Relaxed structures from a DFT study of these cases:
- the reaction Zr* + NH3(g) → Zr(NH3)* at a top Zr atom (originally bonded to already come out onto the surface, 6.4 Å from its site, and has 6 F) on fluorinated monoclinic ZrO2(-111), with 18.0 F per nm²
- the reaction Zr(NH3)* + 4 F* → Zr vacancy + ZrF4(NH3)(g) at a top Zr atom (originally bonded to already come out onto the surface, 6.4 Å from its site, and has 6 F) on fluorinated monoclinic ZrO2(-111), with 18.0 F per nm²
- the reaction Zr* + 4 F* → Zr vacancy + ZrF4(g) at a top Zr atom (originally bonded to already come out onto the surface, 6.4 Å from its site, and has 6 F) on fluorinated monoclinic ZrO2(-111), with 18.0 F per nm²
- the reaction Zr* + 4 F* + NH3(g) → Zr vacancy + ZrF4(NH3)(g) at a top Zr atom (originally bonded to already come out onto the surface, 6.4 Å from its site, and has 6 F) on fluorinated monoclinic ZrO2(-111), with 18.0 F per nm²
- a top Zr atom (originally bonded to already come out onto the surface, 6.4 Å from its site, and has 6 F) carrying 1 NH3 on fluorinated monoclinic ZrO2(-111), with 18.0 F per nm²

They can include metastable forms and reference structures, such as a clean host or a free molecule. Learned potentials proposed many of the starting structures, and made any amorphous part.

A slab (F48H3NO48Zr36), relaxed in r2SCAN+rVV10 with the first 48 atoms held:
136
Lattice="11.9703 0 0 -4.9808 11.1149 0 0 0 30" pbc="T T F"
F 9.416 1.998 6.005
F 3.769 5.708 6.004
F -1.879 9.416 6
F 6.556 1.361 6.582
F 0.907 5.067 6.582
F 7.224 8.771 6.582
F 2.499 2.951 6.812
F 8.819 6.657 6.812
F 3.168 10.36 6.813
F -0.054 2.424 6.918
F 6.268 6.127 6.92
F 0.618 9.832 6.919
F 1.662 0.015 7.116
F 7.983 3.722 7.116
F 2.332 7.427 7.116
F 10.669 0.321 7.457
F 5.018 4.027 7.457
F -0.633 7.733 7.457
Zr 9.733 2.516 7.792
Zr 4.082 6.221 7.793
Zr -1.568 9.925 7.79
O 4.276 0.652 7.855
O -1.375 4.358 7.854
O 4.945 8.062 7.856
Zr 6.382 0.217 8.083
Zr 0.73 3.923 8.081
Zr 7.05 7.628 8.082
Zr 3.832 2.529 8.253
Zr -1.818 6.235 8.253
Zr 4.502 9.94 8.254
F 8.421 0.907 8.529
F 2.77 4.612 8.528
F -2.88 8.319 8.529
Zr 0.496 0.382 8.725
Zr 6.815 4.087 8.724
Zr 1.165 7.793 8.724
F 1.828 2.098 8.913
F 8.149 5.802 8.914
F 2.499 9.507 8.915
O 5.924 2.207 8.965
O 0.273 5.912 8.964
O 6.593 9.617 8.966
O -0.662 2.122 9.224
O 5.658 5.827 9.225
O 0.008 9.533 9.225
O 8.57 3.279 9.473
O 2.92 6.984 9.473
O -2.73 10.69 9.473
O 3.836 2.945 10.215
O -1.809 6.642 10.208
O 4.532 10.404 10.179
O 6.659 0.247 10.525
O 7.328 7.637 10.531
O 1.009 3.927 10.553
O 0.226 0.305 10.824
O 6.548 4.006 10.822
O 0.897 7.694 10.846
Zr 5.553 2.03 11.136
Zr 6.223 9.421 11.115
Zr -0.107 5.739 11.174
O 4.259 0.46 11.317
Zr -0.266 2.352 11.309
O 4.902 7.866 11.257
Zr 0.382 9.767 11.34
O -1.394 4.152 11.357
Zr 6.028 6.073 11.354
Zr 8.608 3.556 11.498
Zr 2.961 7.235 11.537
O -1.589 9.154 11.547
Zr -2.693 10.973 11.537
O 9.757 1.751 11.596
O 4.067 5.425 11.599
Zr 8.429 0.179 11.733
Zr 2.772 3.837 11.825
Zr -2.853 7.581 11.777
O 2.466 9.317 12.021
O 1.757 1.878 12.133
O 8.091 5.598 12.074
O 7.367 2.003 12.341
O -3.988 9.399 12.34
O 1.662 5.66 12.407
O 5.122 10.291 12.634
O 4.514 2.919 12.696
O -1.142 6.659 12.703
F -0.135 2.725 13.402
O 6.046 6.499 13.411
O 0.409 9.956 13.398
O 2.706 0.037 13.652
F 8.949 3.792 13.652
O 3.273 7.452 13.665
O 8.049 0.031 13.875
O -3.248 7.475 13.901
O 2.432 3.675 13.962
O 6.592 3.848 14.141
Zr 2.176 9.233 14.12
O 0.146 0.141 14.191
Zr 7.695 5.561 14.17
F 5.688 1.21 14.348
Zr 1.491 1.674 14.321
F 0.827 7.53 14.36
F -0.019 5.226 14.599
F 6.212 8.859 14.603
Zr -3.613 9.508 14.611
Zr 5.164 10.869 14.558
O 9.755 1.708 14.732
Zr 7.665 2.078 14.705
Zr 4.661 3.401 14.651
Zr 2.031 5.648 14.691
Zr -1.259 7.028 14.757
O -1.569 9.018 15.046
O 4.143 5.268 15.051
Zr -0.689 10.814 15.144
Zr 4.864 7.184 15.205
F 3.432 1.845 15.376
F 3.954 9.309 15.38
F 9.37 5.637 15.475
F 6.666 6.152 15.825
F 1.182 9.886 15.771
F 1.994 0.019 15.903
F 0.255 2.247 15.978
F 2.761 7.133 15.997
F 5.911 2.724 16.149
F 8.589 3.394 16.202
F 8.005 8.715 16.313
F 8.06 1.024 16.401
F 1.753 4.7 16.37
F 10.68 0.159 16.579
F -0.526 6.884 16.553
Zr 10.208 2.195 16.72
F 4.428 0.064 16.994
F 5.113 7.681 17.011
H 0.06 4.376 17.156
H -1.43 4.997 17.332
N -0.875 4.164 17.521
F 9.823 1.85 18.538
H -0.793 4.101 18.533

A slab (F48H3NO48Zr36), relaxed in r2SCAN+rVV10 with the first 48 atoms held:
136
Lattice="11.9703 0 0 -4.9808 11.1149 0 0 0 30" pbc="T T F"
F 9.416 1.998 6.005
F 3.769 5.708 6.004
F -1.879 9.416 6
F 6.556 1.361 6.582
F 0.907 5.067 6.582
F 7.224 8.771 6.582
F 2.499 2.951 6.812
F 8.819 6.657 6.812
F 3.168 10.36 6.813
F -0.054 2.424 6.918
F 6.268 6.127 6.92
F 0.618 9.832 6.919
F 1.662 0.015 7.116
F 7.983 3.722 7.116
F 2.332 7.427 7.116
F 10.669 0.321 7.457
F 5.018 4.027 7.457
F -0.633 7.733 7.457
Zr 9.733 2.516 7.792
Zr 4.082 6.221 7.793
Zr -1.568 9.925 7.79
O 4.276 0.652 7.855
O -1.375 4.358 7.854
O 4.945 8.062 7.856
Zr 6.382 0.217 8.083
Zr 0.73 3.923 8.081
Zr 7.05 7.628 8.082
Zr 3.832 2.529 8.253
Zr -1.818 6.235 8.253
Zr 4.502 9.94 8.254
F 8.421 0.907 8.529
F 2.77 4.612 8.528
F -2.88 8.319 8.529
Zr 0.496 0.382 8.725
Zr 6.815 4.087 8.724
Zr 1.165 7.793 8.724
F 1.828 2.098 8.913
F 8.149 5.802 8.914
F 2.499 9.507 8.915
O 5.924 2.207 8.965
O 0.273 5.912 8.964
O 6.593 9.617 8.966
O -0.662 2.122 9.224
O 5.658 5.827 9.225
O 0.008 9.533 9.225
O 8.57 3.279 9.473
O 2.92 6.984 9.473
O -2.73 10.69 9.473
O 3.839 2.979 10.204
O -1.814 6.659 10.195
O 4.529 10.389 10.2
O 6.657 0.255 10.509
O 0.988 3.877 10.509
O 7.346 7.647 10.543
O 0.234 0.3 10.836
O 6.55 4 10.833
O 0.879 7.734 10.826
Zr 5.535 2.02 11.102
Zr -0.075 5.721 11.119
Zr 6.219 9.428 11.161
O 4.223 0.466 11.259
Zr -0.281 2.344 11.29
O -1.386 4.143 11.345
O 4.938 7.851 11.27
Zr 0.381 9.796 11.342
Zr 6.036 6.068 11.352
Zr 8.624 3.578 11.521
Zr 2.936 7.244 11.529
O 9.725 1.748 11.605
O 4.123 5.428 11.65
O -1.577 9.152 11.608
Zr -2.692 10.957 11.557
Zr 8.464 0.135 11.756
Zr 2.772 3.887 11.806
Zr -2.868 7.574 11.775
O 2.42 9.361 12.017
O 8.07 5.61 12.079
O 1.707 5.675 12.141
O 1.74 1.898 12.15
O 7.316 1.961 12.338
O -3.991 9.385 12.398
O 4.501 2.855 12.689
O -1.177 6.591 12.657
O 5.168 10.318 12.699
F -0.293 2.496 13.417
O 0.475 10.246 13.42
O 3.406 7.66 13.539
O 6.068 6.377 13.558
O 8.849 3.712 13.663
O -2.3 11.113 13.689
O 2.449 3.716 13.944
O -3.204 7.387 13.911
O 8.133 0.08 13.982
F 0.787 7.663 13.977
Zr 2.165 9.241 14.129
Zr 7.826 5.452 14.202
Zr 1.475 1.709 14.256
O 6.491 3.81 14.323
F 0.134 5.091 14.259
Zr 7.785 2.169 14.396
O 0.212 0.119 14.501
Zr 4.559 3.372 14.628
Zr -1.098 6.912 14.622
F 6.213 8.815 14.61
Zr -3.554 9.404 14.682
F 5.783 1.415 14.809
Zr 5.237 10.8 14.779
Zr 4.718 7.107 14.954
O -1.447 8.863 15.02
F 9.722 1.665 15.108
O 3.984 5.225 15.156
Zr -0.681 10.759 15.186
F 3.373 1.78 15.34
F 3.883 9.228 15.418
Zr 1.811 5.13 15.493
F -2.417 5.556 15.473
F 0.977 3.004 15.787
F 2.535 7.069 15.799
F 1.125 9.698 15.813
F -2.699 10.773 16.065
F 6.948 5.537 16.153
F 0.153 6.362 16.234
F 8.048 8.45 16.299
F 7.786 2.794 16.451
F 5.158 3.331 16.68
F 5.58 10.673 16.655
F 5.117 7.399 16.835
F 4.673 0.239 16.962
F 2.28 4.652 17.279
Zr 6.795 4.061 17.788
H 5.083 6.259 18.173
H 4.176 4.92 18.43
F 8.146 5.111 18.594
N 5.087 5.336 18.626
F 6.563 2.809 19.177
H 5.15 5.478 19.63

A slab (F48H3NO48Zr36), relaxed in r2SCAN+rVV10 with the first 48 atoms held:
136
Lattice="11.9703 0 0 -4.9808 11.1149 0 0 0 30" pbc="T T F"
F 9.416 1.998 6.005
F 3.769 5.708 6.004
F -1.879 9.416 6
F 6.556 1.361 6.582
F 0.907 5.067 6.582
F 7.224 8.771 6.582
F 2.499 2.951 6.812
F 8.819 6.657 6.812
F 3.168 10.36 6.813
F -0.054 2.424 6.918
F 6.268 6.127 6.92
F 0.618 9.832 6.919
F 1.662 0.015 7.116
F 7.983 3.722 7.116
F 2.332 7.427 7.116
F 10.669 0.321 7.457
F 5.018 4.027 7.457
F -0.633 7.733 7.457
Zr 9.733 2.516 7.792
Zr 4.082 6.221 7.793
Zr -1.568 9.925 7.79
O 4.276 0.652 7.855
O -1.375 4.358 7.854
O 4.945 8.062 7.856
Zr 6.382 0.217 8.083
Zr 0.73 3.923 8.081
Zr 7.05 7.628 8.082
Zr 3.832 2.529 8.253
Zr -1.818 6.235 8.253
Zr 4.502 9.94 8.254
F 8.421 0.907 8.529
F 2.77 4.612 8.528
F -2.88 8.319 8.529
Zr 0.496 0.382 8.725
Zr 6.815 4.087 8.724
Zr 1.165 7.793 8.724
F 1.828 2.098 8.913
F 8.149 5.802 8.914
F 2.499 9.507 8.915
O 5.924 2.207 8.965
O 0.273 5.912 8.964
O 6.593 9.617 8.966
O -0.662 2.122 9.224
O 5.658 5.827 9.225
O 0.008 9.533 9.225
O 8.57 3.279 9.473
O 2.92 6.984 9.473
O -2.73 10.69 9.473
O 3.827 2.943 10.206
O -1.818 6.654 10.202
O 4.528 10.384 10.205
O 6.655 0.233 10.504
O 0.975 3.878 10.504
O 7.35 7.654 10.54
O 0.239 0.301 10.834
O 6.553 3.997 10.83
O 0.877 7.729 10.83
Zr 5.556 2.013 11.085
Zr -0.088 5.716 11.121
Zr 6.222 9.422 11.138
O 4.243 0.472 11.321
Zr -0.291 2.342 11.289
Zr 6.026 6.061 11.334
O 4.943 7.861 11.277
O -1.393 4.137 11.376
Zr 0.385 9.773 11.357
O 4.08 5.427 11.535
Zr 2.944 7.229 11.538
Zr -2.681 10.963 11.543
O 9.719 1.738 11.605
Zr 8.607 3.56 11.56
O -1.583 9.148 11.597
Zr 8.434 0.145 11.765
Zr 2.755 3.906 11.794
Zr -2.874 7.562 11.782
O 2.443 9.331 12.036
O 8.065 5.62 12.088
O 1.757 1.893 12.154
O 1.684 5.673 12.153
O 7.287 1.945 12.337
O -3.983 9.398 12.399
O 4.572 2.993 12.664
O -1.186 6.592 12.675
O 5.194 10.341 12.693
F -0.271 2.506 13.412
O 5.923 6.18 13.447
O 0.469 10.142 13.428
O 3.472 7.577 13.576
O 8.745 3.698 13.687
O -2.29 11.098 13.693
O 2.462 3.734 13.933
O -3.252 7.403 13.929
O 8.131 0.029 13.956
F 0.81 7.587 14.024
Zr 2.188 9.16 14.142
Zr 7.737 5.45 14.211
Zr 1.478 1.712 14.258
F 0.105 5.062 14.313
O 0.218 0.102 14.485
Zr 7.779 2.099 14.538
F 6.209 8.741 14.499
F 5.658 1.376 14.62
Zr 4.578 3.344 14.575
Zr -1.125 6.874 14.641
Zr -3.531 9.431 14.615
Zr 5.232 10.737 14.687
O 6.513 3.776 14.778
F 9.832 1.597 15.006
O -1.486 8.831 15.047
Zr 4.774 6.995 15.062
Zr -0.659 10.726 15.185
F 3.377 1.837 15.381
O 4.01 5.121 15.359
F 3.89 9.237 15.411
Zr 1.798 5.125 15.539
F -2.486 5.572 15.492
F 0.969 2.974 15.774
F 6.708 6.24 15.794
F 2.61 7.047 15.845
F 1.118 9.642 15.811
F -2.665 10.786 16.038
F 0.151 6.403 16.247
F 7.643 1.804 16.417
F 7.826 8.72 16.392
F 5.756 10.406 16.626
F 4.727 0.278 16.921
F 5.144 7.746 16.908
F 2.056 4.65 17.334
Zr 6.481 8.993 18.213
F -4.255 10.44 18.493
F 7.234 7.258 18.59
F 4.769 9.399 18.991
N 6.874 8.998 20.549
H 7.864 8.902 20.742
H 6.388 8.237 21.01
H 6.555 9.87 20.956
